Relaxed crystal structures

PtScN (P4/nmm), relaxed in r2SCAN:
{"group": "P4/nmm", "origin": 2, "cell": {"a": 3.137, "c": 7.914}, "sites": [["Sc", "2c", 0.25, 0.25, 0.6454], ["Pt", "2c", 0.25, 0.25, 0.1064], ["N", "2c", 0.25, 0.25, 0.369]]}

ScPtAu (I4mm), relaxed in r2SCAN:
{"group": "I4mm", "cell": {"a": 3.474, "c": 8.789}, "sites": [["Sc", "2a", 0, 0, 0], ["Pt", "2a", 0, 0, 0.3503], ["Au", "2a", 0, 0, 0.6719]]}

ScPt2 (I4/mmm), relaxed in r2SCAN:
{"group": "I4/mmm", "cell": {"a": 3.355, "c": 9.029}, "sites": [["Sc", "2a", 0, 0, 0], ["Pt", "4e", 0, 0, 0.3411]]}
